Relaxed point defects in Hf2V2Si3 (P21/c)

Each is one defect in a periodic cell, named by the atoms that it adds and removes. Nearby atoms may have rearranged, and its site needn't be the most stable one. Unless it was free, the lattice is the bulk crystal's, which may come from another functional.

Cu in place of one Hf atom (CuHf15Si24V16), relaxed in r2SCAN:
56
Lattice="1.4355 6.5626 -6.3275 1.4355 -6.5626 -6.3275 -7.3828 0 -12.7048" pbc="T T T"
Si -4.503 -0.279 -23.143
V -3.936 -1.13 -20.842
Si -2.478 0.863 -20.241
Si -5.226 -3.01 -19.988
Si -5.222 3.554 -19.995
Hf -4.787 1.123 -18.793
Si -2.831 -0.834 -18.596
Hf -1.071 1.134 -17.895
V -4.631 -2.172 -17.676
V -4.649 4.405 -17.685
Si -3.1 -4.24 -17.15
Si -3.188 2.426 -17.076
Si -5.93 -0.287 -16.814
V -3.419 -0.031 -16.23
Hf -5.487 -4.399 -15.646
Hf -5.507 2.157 -15.632
Si -3.528 -2.466 -15.454
V 0.35 0.025 -15.424
Si -3.555 4.122 -15.434
Hf -1.795 2.166 -14.708
V -5.342 -1.125 -14.494
Si -3.911 0.884 -13.883
Hf -2.004 -1.116 -13.761
V -4.149 -3.242 -13.084
V -4.179 3.322 -13.089
Si -0.253 0.85 -13.046
Hf 1.685 -1.127 -12.878
Hf -6.264 1.114 -12.474
V -0.359 -3.308 -12.269
V -0.328 3.267 -12.269
Si -4.257 -0.794 -12.233
Cu -2.41 1.432 -11.874
Si -0.611 -0.831 -11.407
V 0.876 1.132 -10.813
Hf -2.712 4.368 -10.652
Hf -2.713 -2.135 -10.595
Si -1.016 2.376 -9.986
Si -0.962 -4.115 -9.907
V -4.883 -0.036 -9.916
Hf 1.002 -2.166 -9.708
Hf 0.983 4.384 -9.712
V -1.068 0.017 -9.105
Si 1.436 0.274 -8.515
Hf -3.224 2.127 -8.426
Si -1.306 -2.416 -8.252
Si -1.334 4.121 -8.288
V 0.138 -4.418 -7.662
V 0.135 2.162 -7.68
Hf -3.434 -1.119 -7.455
Si -1.671 0.836 -6.749
Hf 0.289 -1.119 -6.533
Si 0.725 -3.55 -5.357
Si 0.714 3.008 -5.369
Si -2.038 -0.858 -5.098
V -0.575 1.126 -4.499
Si -0.005 0.253 -2.196

Cu in place of one V atom (CuHf16Si24V15), relaxed in r2SCAN:
56
Lattice="1.4355 6.5626 -6.3275 1.4355 -6.5626 -6.3275 -7.3828 0 -12.7048" pbc="T T T"
Si -4.514 -0.291 -23.155
V -3.944 -1.148 -20.82
Si -2.482 0.858 -20.257
Si -5.229 -3.014 -19.993
Si -5.226 3.558 -19.986
Hf -4.777 1.128 -18.794
Si -2.822 -0.834 -18.61
Hf -1.071 1.133 -17.911
V -4.643 -2.142 -17.687
V -4.653 4.394 -17.695
Si -3.194 -4.11 -17.104
Si -3.183 2.427 -17.08
Si -5.941 -0.266 -16.829
V -3.426 -0.039 -16.247
Hf -5.532 -4.37 -15.635
Hf -5.501 2.152 -15.629
Si -3.542 -2.454 -15.438
V 0.354 0.037 -15.434
Si -3.565 4.111 -15.44
Hf -1.797 2.157 -14.736
V -5.357 -1.137 -14.53
Si -3.91 0.857 -13.91
Hf -2.008 -1.131 -13.779
V -4.145 -3.26 -13.09
Si -0.244 0.842 -13.075
V -4.141 3.312 -13.088
Hf 1.713 -1.116 -12.879
Hf -6.245 1.135 -12.483
V -0.365 -3.307 -12.268
Si -4.276 -0.848 -12.289
V -0.368 3.257 -12.273
Hf -2.489 1.132 -11.568
Si -0.594 -0.858 -11.422
V 0.885 1.127 -10.83
Hf -2.714 -2.152 -10.614
Hf -2.72 4.414 -10.619
Cu -4.894 0.034 -9.951
Si -0.963 -4.114 -9.919
Si -0.944 2.444 -9.917
Hf 0.999 -2.164 -9.718
Hf 1 4.405 -9.716
V -1.015 0.036 -9.093
Si 1.461 0.267 -8.533
Hf -3.204 2.154 -8.415
Si -1.309 -2.411 -8.267
Si -1.316 4.139 -8.265
V 0.144 -4.412 -7.672
V 0.16 2.15 -7.679
Hf -3.427 -1.121 -7.456
Si -1.663 0.842 -6.754
Hf 0.293 -1.11 -6.556
Si 0.708 -3.538 -5.37
Si 0.721 3.006 -5.365
Si -2.033 -0.859 -5.11
V -0.574 1.13 -4.503
Si 0.002 0.271 -2.2

Cu in place of one Si atom (CuHf16Si23V16), relaxed in r2SCAN:
56
Lattice="1.4355 6.5626 -6.3275 1.4355 -6.5626 -6.3275 -7.3828 0 -12.7048" pbc="T T T"
Si -4.509 -0.251 -23.145
V -3.934 -1.137 -20.842
Si -2.48 0.869 -20.251
Si -5.222 -3.013 -19.99
Cu -5.227 3.554 -19.984
Hf -4.783 1.119 -18.803
Si -2.832 -0.834 -18.604
Hf -1.072 1.132 -17.898
V -4.648 -2.147 -17.682
V -4.645 4.436 -17.624
Si -3.195 -4.137 -17.091
Si -3.198 2.434 -17.103
Si -5.942 -0.264 -16.833
V -3.427 -0.026 -16.25
Hf -5.507 -4.381 -15.627
Hf -5.509 2.166 -15.641
Si -3.545 -2.45 -15.435
V 0.359 0.031 -15.433
Si -3.546 4.114 -15.43
Hf -1.789 -4.415 -14.745
Hf -1.785 2.147 -14.739
V -5.341 -1.126 -14.543
Si -3.908 0.859 -13.926
Hf -1.993 -1.128 -13.781
V -4.074 -3.255 -13.075
Si -0.235 0.84 -13.078
V -4.147 3.314 -13.084
Hf 1.71 -1.106 -12.882
Hf -6.222 1.12 -12.476
V -0.38 -3.311 -12.275
Si -4.279 -0.852 -12.289
V -0.359 3.253 -12.271
Hf -2.509 1.131 -11.578
Si -0.595 -0.855 -11.43
V 0.859 1.139 -10.837
Hf -2.718 -2.145 -10.612
Hf -2.715 4.418 -10.618
Si -0.954 -4.115 -9.916
V -4.858 -0.038 -9.923
Si -0.961 2.446 -9.922
Hf 1.009 -2.162 -9.728
Hf 0.992 4.406 -9.731
V -1.084 0.036 -9.102
Si 1.442 0.292 -8.52
Si -1.311 -2.422 -8.267
Si -1.304 4.135 -8.264
V 0.15 -4.416 -7.679
V 0.102 2.122 -7.672
Hf -3.436 -1.134 -7.448
Si -1.688 0.831 -6.747
Hf 0.284 -1.117 -6.561
Si 0.719 -3.549 -5.368
Si 0.743 3.033 -5.414
Si -2.027 -0.855 -5.099
V -0.568 1.15 -4.517
Si 0.007 0.254 -2.201
